Relaxed surfaces of GeCu3 (Pmmn)

Miller indices refer to the conventional cell with roughly a = 4.2 Å, b = 5.2 Å, c = 4.5 Å. A slab's termination, or an adsorbate's site, needn't be the most stable one. Unless it was free, the lattice is the bulk crystal's, which may come from another functional.

A (001) slab with H added as an adsorbate (Cu24Ge8H), relaxed in RPBE with the first 16 atoms held:
33
Lattice="4.2733 5.3631 0 -4.2733 5.3631 0 0 0 21.9043" pbc="T T F"
Ge -1.068 1.341 5.933
Ge -1.068 6.704 5.933
Cu -1.068 4.022 6.02
Cu 3.205 4.022 6.02
Cu 1.068 2.654 6.552
Cu -3.205 5.391 6.552
Cu 1.068 5.391 6.552
Cu 1.068 8.017 6.552
Cu -1.068 2.658 8.22
Cu -1.068 5.387 8.22
Cu 3.205 5.387 8.22
Cu -1.068 8.021 8.22
Ge -3.205 4.022 8.799
Ge 1.068 4.022 8.799
Cu 1.068 1.341 8.9
Cu 1.068 6.704 8.9
Cu -1.069 4.018 10.535
Cu 3.204 4.027 10.535
Ge -1.076 6.704 10.603
Ge 3.2 6.704 10.564
Cu 1.058 2.694 11.167
Cu -3.215 5.351 11.167
Cu 1.07 5.354 11.168
Cu 1.07 8.054 11.168
Cu -1.101 2.727 12.91
Cu -1.128 5.349 12.888
Cu 3.172 5.318 12.91
Cu -1.128 8.059 12.888
Cu 1.009 1.341 13.422
Ge 1.033 4.052 13.41
Cu 1.003 6.704 13.379
Ge 1.033 9.356 13.41
H -0.716 1.341 13.867

A (001) slab with H added as an adsorbate (Cu24Ge8H), relaxed in RPBE with the first 16 atoms held:
33
Lattice="4.2733 5.3631 0 -4.2733 5.3631 0 0 0 21.9043" pbc="T T F"
Ge -1.068 1.341 5.933
Ge -1.068 6.704 5.933
Cu -1.068 4.022 6.02
Cu 3.205 4.022 6.02
Cu 1.068 2.654 6.552
Cu -3.205 5.391 6.552
Cu 1.068 5.391 6.552
Cu 1.068 8.017 6.552
Cu -1.068 2.658 8.22
Cu -1.068 5.387 8.22
Cu 3.205 5.387 8.22
Cu -1.068 8.021 8.22
Ge -3.205 4.022 8.799
Ge 1.068 4.022 8.799
Cu 1.068 1.341 8.9
Cu 1.068 6.704 8.9
Cu -1.068 4.024 10.532
Cu -1.068 9.384 10.532
Ge -1.068 1.341 10.557
Ge -1.068 6.704 10.598
Cu 1.064 2.691 11.171
Cu -3.21 5.354 11.171
Cu 1.073 5.354 11.171
Cu 1.073 8.054 11.171
Cu -1.068 2.761 12.882
Cu 3.205 5.284 12.882
Cu -1.068 5.374 12.9
Cu -1.068 8.033 12.9
Cu 1.021 1.341 13.41
Ge -3.205 4.022 13.415
Ge 1.068 4.022 13.415
Cu 1.116 6.704 13.41
H -1.068 1.341 13.829

A (001) slab with H added as an adsorbate (Cu24Ge8H), relaxed in RPBE with the first 16 atoms held:
33
Lattice="4.2733 5.3631 0 -4.2733 5.3631 0 0 0 21.9043" pbc="T T F"
Ge -1.068 1.341 5.933
Ge -1.068 6.704 5.933
Cu -1.068 4.022 6.02
Cu 3.205 4.022 6.02
Cu 1.068 2.654 6.552
Cu -3.205 5.391 6.552
Cu 1.068 5.391 6.552
Cu 1.068 8.017 6.552
Cu -1.068 2.658 8.22
Cu -1.068 5.387 8.22
Cu 3.205 5.387 8.22
Cu -1.068 8.021 8.22
Ge -3.205 4.022 8.799
Ge 1.068 4.022 8.799
Cu 1.068 1.341 8.9
Cu 1.068 6.704 8.9
Cu -1.065 4.022 10.47
Cu 3.202 4.022 10.47
Ge -1.068 1.341 10.62
Ge -1.068 6.704 10.62
Cu 1.068 2.712 11.215
Cu -3.205 5.337 11.182
Cu 1.068 5.333 11.215
Cu 1.068 8.071 11.182
Cu -1.041 2.733 12.86
Cu -1.041 5.311 12.86
Cu 3.177 5.311 12.86
Cu -1.096 8.097 12.86
Cu -3.205 6.692 13.369
Cu 1.068 6.716 13.369
Ge -3.205 4.022 13.458
Ge 1.068 4.022 13.741
H 1.068 4.022 15.316

A (001) slab with CH3 added as an adsorbate (CCu24Ge8H3), relaxed in RPBE with the first 16 atoms held:
36
Lattice="4.2733 5.3631 0 -4.2733 5.3631 0 0 0 21.9043" pbc="T T F"
Ge -1.068 1.341 5.933
Ge -1.068 6.704 5.933
Cu -1.068 4.022 6.02
Cu 3.205 4.022 6.02
Cu 1.068 2.654 6.552
Cu -3.205 5.391 6.552
Cu 1.068 5.391 6.552
Cu 1.068 8.017 6.552
Cu -1.068 2.658 8.22
Cu -1.068 5.387 8.22
Cu 3.205 5.387 8.22
Cu -1.068 8.021 8.22
Ge -3.205 4.022 8.799
Ge 1.068 4.022 8.799
Cu 1.068 1.341 8.9
Cu 1.068 6.704 8.9
Cu -1.059 4.022 10.474
Cu 3.196 4.022 10.476
Ge -1.067 1.341 10.623
Ge -1.067 6.704 10.623
Cu 1.069 2.713 11.215
Cu -3.205 5.334 11.171
Cu 1.069 5.332 11.215
Cu 1.069 8.074 11.171
Cu -1.03 2.736 12.864
Cu -1.03 5.309 12.864
Cu 3.168 5.31 12.866
Cu -1.105 8.098 12.866
Ge -3.204 4.022 13.445
Cu -3.202 6.684 13.354
Cu 1.071 6.724 13.354
Ge 1.067 4.022 13.813
C 1.062 4.022 15.852
H 0.543 3.126 16.21
H 2.1 4.022 16.205
H 0.543 4.919 16.21
